Relaxed point defects in BaPtAu4 (P-6m2)

Each is one defect in a periodic cell, named by the atoms that it adds and removes. Nearby atoms may have rearranged, and its site needn't be the most stable one. Unless it was free, the lattice is the bulk crystal's, which may come from another functional.

One Pt vacancy (Au36Ba9Pt8), relaxed in r2SCAN:
53
Lattice="0 9.9831 0 8.6456 -4.9916 0 0 0 -13.4631" pbc="T T T"
Au 4.327 -2.476 -11.227
Au 7.24 -2.475 -11.22
Au 2.863 -0.006 -11.227
Au 1.405 2.516 -11.22
Au 4.319 2.516 -11.227
Au 7.19 2.482 -11.227
Au 0 4.95 -11.22
Au 5.783 4.985 -11.227
Au 1.456 7.474 -11.227
Pt 2.882 -1.664 -8.984
Ba 0 0.017 -8.978
Ba 5.779 -0.009 -8.978
Au 2.918 1.643 -8.972
Pt 0 3.328 -8.978
Pt 5.764 3.328 -8.984
Ba 2.867 4.983 -8.978
Au 5.727 6.634 -8.972
Au 0 6.698 -8.972
Au 4.315 -2.477 -6.732
Au 7.213 -2.491 -6.732
Au 2.869 -0.017 -6.732
Au 1.432 2.501 -6.732
Au 4.331 2.515 -6.732
Au 7.184 2.493 -6.732
Au 0 4.981 -6.732
Au 5.776 4.975 -6.732
Au 1.462 7.485 -6.732
Pt 2.882 -1.664 -4.48
Ba 0 0.017 -4.485
Ba 5.779 -0.009 -4.485
Au 2.918 1.643 -4.491
Pt 0 3.328 -4.485
Pt 5.764 3.328 -4.48
Ba 2.867 4.983 -4.485
Au 5.727 6.634 -4.491
Au 0 6.698 -4.491
Au 4.327 -2.476 -2.236
Au 7.24 -2.475 -2.243
Au 2.863 -0.006 -2.236
Au 1.405 2.516 -2.243
Au 4.319 2.516 -2.236
Au 7.19 2.482 -2.236
Au 0 4.95 -2.243
Au 5.783 4.985 -2.236
Au 1.456 7.474 -2.236
Au 5.803 -3.305 0
Pt 2.882 -1.664 0
Ba 0 0.027 0
Ba 5.787 -0.014 0
Au 2.843 1.686 0
Pt 5.764 3.328 0
Ba 2.858 4.978 0
Au 0 6.61 0
